Relaxed point defects in InSe2Li3Cl2 (P-4m2)

Each is one defect in a periodic cell, named by the atoms that it adds and removes. Nearby atoms may have rearranged, and its site needn't be the most stable one. Unless it was free, the lattice is the bulk crystal's, which may come from another functional.

S in place of one Cl atom (Cl15In8Li24SSe16, charge +1), loosely relaxed in r2SCAN+rVV10:
64
Lattice="-8.1592 -8.1592 0 8.1592 -8.1592 0 0 -8.1592 11.0121" pbc="T T T"
In 0.001 -12.273 0.001
In -4.041 -12.082 0.084
In -4.298 -8.106 0.093
In -0.321 -8.232 0.162
Se 3.997 -10.054 1.412
Se -0.074 -2.039 1.546
Se -0.036 -14.315 1.573
Se -0.003 -6.124 1.578
Se 4.034 -6.068 1.557
Se -4.115 -6.017 1.597
Se -0.028 -10.276 1.683
Se -4.164 -10.117 1.723
Li -2.056 -14.331 3.047
Li 2.095 -10.152 3.034
Li 6.044 -10.042 3.004
Li -2.059 -6.087 3.04
Li 1.998 -14.272 3.052
Li -6.244 -10.186 3.112
Li -2.099 -10.212 3.11
Li 2.033 -6.14 3.07
Cl 6.09 -12.145 4.116
Cl -1.976 -8.146 4.235
Cl 2.017 -16.284 4.301
Cl -6.097 -12.263 4.267
Cl -2.033 -12.293 4.302
Cl 2.059 -12.217 4.271
Cl 2.116 -8.156 4.293
Cl -1.915 -16.26 4.405
Li 0.017 -11.801 5.21
Li -0.048 -4.158 5.334
Li 4.145 -12.161 5.416
Li -4.043 -8.147 5.406
Li -4.008 -16.281 5.547
Li -4.072 -12.295 5.523
Li 0.051 -8.106 5.468
Li 0.135 -16.457 5.718
Cl 4.346 -14.223 6.549
Cl -4.086 -10.189 6.641
Cl -0.089 -18.57 6.669
Cl 4.075 -10.192 6.704
Cl 0.003 -10.113 6.744
Cl 0.089 -6.093 6.667
Cl -3.947 -14.282 6.809
Li 1.994 -18.529 7.689
S 0.659 -15.121 7.788
Li -2.076 -18.409 7.942
Li -6.051 -14.242 7.924
Li 6.273 -14.202 7.9
Li -2.078 -10.207 7.893
Li 2.068 -10.149 7.947
Li 2.668 -14.046 8.039
Li -1.89 -14.452 8.158
Se 1.613 -16.508 9.273
Se 6.014 -16.275 9.295
Se 2.031 -20.353 9.407
Se -6.232 -16.269 9.411
Se -2.008 -12.258 9.356
Se -2.05 -20.395 9.464
Se -2.271 -16.45 9.534
Se 2.119 -12.144 9.481
In 4.007 -16.151 10.881
In -4.055 -12.197 10.94
In 8.026 -16.326 10.964
In 0.005 -12.247 10.974

S in place of one Cl atom (Cl15In8Li24SSe16, atomic moments summing to 0.6 μB), loosely relaxed in r2SCAN+rVV10:
64
Lattice="-8.1592 -8.1592 0 8.1592 -8.1592 0 0 -8.1592 11.0121" pbc="T T T"
In -4.057 -12.198 0.016
In 4.068 -12.196 0.013
In 4.078 -8.125 0.013
Se 0.008 -14.263 1.584
Se -4.045 -10.151 1.597
Se -0.001 -10.19 1.574
Se 4.055 -10.166 1.607
Se -4.088 -6.086 1.604
Se 0.003 -6.117 1.57
Se 4.104 -6.085 1.617
Se 0 -2.045 1.562
Li -6.12 -10.178 3.031
Li 6.125 -10.189 3.04
Li -2.001 -14.276 3.108
Li 2.022 -14.276 3.1
Li -2.008 -10.227 3.094
Li 2.006 -10.236 3.093
Li -2.033 -6.123 3.052
Li 2.04 -6.123 3.051
Cl -6.119 -12.223 4.236
Cl 6.117 -12.231 4.248
Cl -2.027 -16.338 4.28
Cl 2.032 -16.331 4.28
Cl -2.024 -8.166 4.268
Cl 2.02 -8.17 4.262
Cl -1.983 -12.252 4.362
Cl 1.977 -12.262 4.367
Li 0.003 -4.115 5.448
Li -4.089 -12.22 5.465
Li 4.085 -12.227 5.475
Li -4.072 -8.161 5.47
Li 0.001 -8.155 5.497
Li 4.073 -8.167 5.459
Li 0.002 -16.438 5.563
Li -0.006 -12.249 5.753
Cl -4.173 -14.273 6.65
Cl 0.004 -18.472 6.736
Cl 4.165 -14.274 6.668
Cl -4.081 -10.191 6.7
Cl 4.081 -10.192 6.7
Cl -0.001 -6.118 6.701
Cl 0 -10.135 6.79
S 0.006 -14.46 6.88
Li -2.162 -14.216 7.842
Li -2.04 -18.346 7.918
Li 2.046 -18.343 7.926
Li -6.149 -14.254 7.942
Li 6.149 -14.253 7.949
Li 2.156 -14.24 7.879
Li -2.064 -10.166 7.961
Li 2.066 -10.173 7.959
Se -2.043 -20.371 9.419
Se 2.037 -20.374 9.417
Se -6.109 -16.288 9.418
Se -2.036 -16.274 9.378
Se 2.063 -16.287 9.403
Se 6.113 -16.288 9.43
Se -2.071 -12.224 9.406
Se 2.075 -12.228 9.411
In -0.005 -20.388 10.997
In -8.153 -16.307 11.003
In -4.068 -16.27 10.997
In 0.008 -16.314 10.985
In -0.005 -12.241 10.966

S in place of one Cl atom (Cl31In16Li48SSe32, charge -1), relaxed in r2SCAN+rVV10:
128
Lattice="8.1592 8.1592 -11.0121 8.1592 -8.1592 -11.0121 -8.1592 8.1592 -11.0121" pbc="T T T"
Li 6.119 6.079 -29.977
Li 10.196 6.079 -29.975
Cl 6.082 8.07 -28.778
Li 4.093 8.153 -27.527
Cl 4.069 6.103 -26.3
Cl 8.158 6.055 -26.31
Cl 4.031 10.2 -26.339
Li 6.133 6.14 -25.095
Se 2.038 4.08 -23.59
Se 6.108 4.089 -23.595
Se 10.211 4.086 -23.595
Se 2.039 8.163 -23.622
Se 6.1 8.19 -23.638
Se 2.039 12.237 -23.622
In 0 0.011 -21.988
In 4.076 0.011 -21.985
In 8.159 -0.006 -22.012
In 12.243 0.008 -21.987
In 0.001 4.069 -21.988
In 4.076 4.071 -21.986
In 8.16 4.086 -22.012
In 12.243 4.069 -21.987
In 4.095 8.156 -22.033
Se 8.159 6.144 -20.454
Se 0.001 2.04 -20.394
Se 4.032 2.041 -20.387
Se 8.16 2.04 -20.422
Se 12.287 2.039 -20.388
Se 0.001 6.134 -20.435
Se 4.077 6.129 -20.428
Se -0.001 10.198 -20.441
Se 4.075 10.199 -20.435
Se -0.001 14.263 -20.435
Li 6.125 -2.048 -18.97
Li 10.194 -2.048 -18.971
Li 6.125 6.128 -18.97
Li -2.037 6.159 -18.963
Li 2.038 6.16 -18.962
Li -2.041 10.198 -18.977
Li 2.039 10.198 -18.976
Li 6.105 2.04 -18.95
Li 10.215 2.04 -18.95
Li -1.982 2.04 -18.796
Li 1.984 2.041 -18.794
Cl 2.077 -0.089 -17.764
Cl -2.074 4.168 -17.763
Cl 2.076 4.169 -17.761
Cl 6.128 -0.015 -17.74
Cl 10.192 -0.015 -17.74
Cl 6.128 4.095 -17.738
Cl 10.193 4.095 -17.739
Cl -2.042 8.189 -17.729
Cl 2.042 8.189 -17.727
Cl 6.123 8.168 -17.734
Cl -2.044 12.208 -17.73
Cl 2.042 12.208 -17.729
Li 4.068 -0.008 -16.516
Li 8.16 -0.005 -16.519
Li 0 0.054 -16.462
Li 0.001 4.024 -16.459
Li -4.065 4.087 -16.515
Li 4.068 4.087 -16.513
Li 8.161 4.085 -16.519
Li -4.08 8.164 -16.514
Li 0 8.177 -16.512
Li 4.081 8.163 -16.513
Li -4.08 12.235 -16.514
Li -0.001 12.22 -16.515
Li 4.08 12.234 -16.514
S -0.002 2.038 -15.361
Cl 4.09 -2.059 -15.288
Cl 8.16 -2.047 -15.294
Cl 4.127 2.038 -15.327
Cl 8.159 2.04 -15.31
Cl -4.09 6.138 -15.288
Cl 4.091 6.137 -15.287
Cl 8.16 6.126 -15.294
Cl -0.001 6.183 -15.295
Cl -4.086 10.199 -15.284
Cl -0.001 10.199 -15.269
Cl 4.086 10.199 -15.284
Li -1.954 2.042 -14.216
Li 1.951 2.037 -14.218
Li 2.026 -2.023 -14.083
Li 6.12 -2.044 -14.064
Li 10.199 -2.044 -14.063
Li 6.119 2.039 -14.088
Li 10.199 2.041 -14.087
Li -2.027 6.104 -14.081
Li 2.027 6.101 -14.081
Li 6.121 6.124 -14.063
Li -2.044 10.201 -14.052
Li 2.044 10.199 -14.053
Se 6.122 -4.08 -12.578
Se 2.057 0.028 -12.627
Se 6.118 0.003 -12.61
Se 2.057 4.048 -12.628
Se -2.06 4.052 -12.626
Se 6.118 4.076 -12.61
Se -6.121 8.16 -12.577
Se -2.051 8.154 -12.582
Se 2.051 8.152 -12.583
Se 6.122 8.16 -12.578
In -0.001 0.016 -11.072
In -0.001 4.062 -11.073
In 4.062 -0.005 -11.023
In 8.158 -0.001 -11.025
In -4.064 4.083 -11.021
In 4.061 4.081 -11.024
In 8.158 4.08 -11.025
Se -0.001 2.04 -9.453
Se 4.082 -2.032 -9.417
Se 4.082 2.039 -9.426
Se -4.082 6.111 -9.416
Se 0 6.094 -9.443
Se 4.08 6.108 -9.419
Li 2.035 -2.031 -7.958
Li -2.035 2.04 -7.971
Li 2.034 2.04 -7.971
Cl 2.037 0.009 -6.723
Cl -2.036 4.071 -6.723
Cl 2.037 4.071 -6.723
Li 0.001 0.004 -5.504
Li 0.001 4.076 -5.504
Cl 0.001 2.04 -4.276
Li 2.04 -2.034 -3.051
Li -2.037 2.04 -3.041
Li 2.038 2.04 -3.04
